Relaxed surfaces of BiTi6ClS13 (P1)

Miller indices refer to the conventional cell with roughly a = 9.2 Å, b = 9.2 Å, c = 5.5 Å, alpha = 90.0°, beta = 90.0°, gamma = 120.0°. A slab's termination, or an adsorbate's site, needn't be the most stable one. Unless it was free, the lattice is the bulk crystal's, which may come from another functional.

A (001) slab (2 Bi, 2 Cl, 26 S and 12 Ti atoms), relaxed in r2SCAN+rVV10 with the first 14 atoms held:
42
Lattice="9.2824 0 0 4.6263 8.0848 0 0 0 23.418" pbc="T T F"
S 4.641 2.712 10.175
S 10.621 3.803 10.197
S 7.306 5.03 10.212
S 9.971 7.285 10.205
Cl 2.247 0.426 10.288
S 7.804 1.72 10.254
S 3.935 5.936 10.254
S 10.04 2.184 13.134
S 6.168 6.339 13.146
S 11.704 7.63 13.13
S 6.674 3.03 13.2
S 3.384 4.284 13.189
S 9.333 5.378 13.213
S 3.929 0.768 13.273
S 10.018 2.192 7.349
S 11.678 7.628 7.346
S 6.657 3.028 7.419
S 3.366 4.288 7.408
S 9.315 5.379 7.44
S 6.151 6.332 7.361
S 3.9 0.766 7.492
Ti 2.748 2.484 8.693
Bi 13.841 8.081 8.727
Ti 5.921 1.255 8.77
Ti 5.367 4.602 8.804
Ti 8.048 6.754 8.783
Ti 8.689 3.449 8.854
Ti 11.247 5.827 8.909
Ti 5.936 1.246 14.548
Ti 2.766 2.481 14.476
Bi 13.855 8.08 14.544
Ti 8.719 3.451 14.627
Ti 5.393 4.598 14.57
Ti 8.066 6.749 14.561
Ti 11.269 5.829 14.686
S 4.66 2.715 15.948
S 7.817 1.725 16.037
S 10.641 3.797 15.979
S 7.323 5.035 15.992
S 3.952 5.929 16.037
S 9.997 7.286 15.985
Cl 2.276 0.427 16.083
